Relaxed crystal structures

NaI·2H2O (P-1), relaxed in r2SCAN+rVV10:
{"group": "P-1", "cell": {"a": 5.855, "b": 7.066, "c": 7.077, "alpha": 109.6, "beta": 98.51, "gamma": 114.43}, "sites": [["Na", "2i", 0.1815, 0.3587, 0.0176], ["O", "2i", 0.2172, 0.7194, 0.2126], ["O", "2i", 0.3802, 0.5133, 0.7894], ["H", "2i", 0.2049, 0.7602, 0.3551], ["H", "2i", 0.2864, 0.3894, 0.6454], ["H", "2i", 0.3399, 0.6322, 0.7825], ["H", "2i", 0.3861, 0.8456, 0.2298], ["I", "2i", 0.1318, 0.8767, 0.7222]]}

NaMgH3 (R-3c), relaxed in r2SCAN+rVV10:
{"group": "R-3c", "cell": {"a": 5.366, "c": 13.164}, "sites": [["Na", "6a", 0, 0, 0.25], ["Mg", "6b", 0, 0, 0], ["H", "18e", 0.4243, 0, 0.25]]}

NaYOsH6 (F-43m), relaxed in r2SCAN+rVV10:
{"group": "F-43m", "cell": {"a": 7}, "sites": [["Os", "4a", 0, 0, 0], ["Y", "4c", 0.25, 0.25, 0.25], ["Na", "4d", 0.75, 0.75, 0.75], ["H", "24f", 0.244, 0, 0]]}

NaLuOsH6 (F-43m), relaxed in r2SCAN+rVV10:
{"group": "F-43m", "cell": {"a": 6.889}, "sites": [["Os", "4a", 0, 0, 0], ["Lu", "4c", 0.25, 0.25, 0.25], ["Na", "4d", 0.75, 0.75, 0.75], ["H", "24f", 0.2475, 0, 0]]}

NaHfReH6 (F-43m), relaxed in r2SCAN+rVV10:
{"group": "F-43m", "cell": {"a": 6.703}, "sites": [["Re", "4a", 0, 0, 0], ["Hf", "4c", 0.25, 0.25, 0.25], ["Na", "4d", 0.75, 0.75, 0.75], ["H", "24f", 0.2604, 0, 0]]}

NaOsAlH6 (R3), relaxed in r2SCAN:
{"group": "R3", "cell": {"a": 4.671, "c": 11.272}, "sites": [["Os", "3a", 0, 0, 0], ["Al", "3a", 0, 0, 0.2384], ["Na", "3a", 0, 0, 0.7458], ["H", "9b", 0.1289, 0.3379, 0.0846], ["H", "9b", 0.337, 0.224, 0.9133]]}

NaOsAlH6 (P312), relaxed in r2SCAN+rVV10:
{"group": "P312", "cell": {"a": 4.407, "c": 5.235}, "sites": [["Na", "1a", 0, 0, 0], ["Al", "1d", "1/3", "2/3", 0.5], ["Os", "1f", "2/3", "1/3", 0.5], ["H", "6l", 0.3662, 0.3286, 0.2949]]}

NaIO3·H2O (P1), relaxed in r2SCAN+rVV10:
{"group": "P1", "cell": {"a": 4.467, "b": 4.654, "c": 4.918, "alpha": 72.87, "beta": 96.14, "gamma": 82.71}, "sites": [["I", "1a", 0, 0, 0], ["O", "1a", 0.4023, 0.9434, 0.9704], ["O", "1a", 0.9267, 0.396, 0.9955], ["O", "1a", 1.0289, 0.8129, 0.3823], ["Na", "1a", 0.5609, 0.7463, 0.5785], ["O", "1a", 0.5403, 0.3057, 0.421], ["H", "1a", 0.3256, 0.3748, 0.3434], ["H", "1a", 0.6481, 0.3664, 0.2554]]}
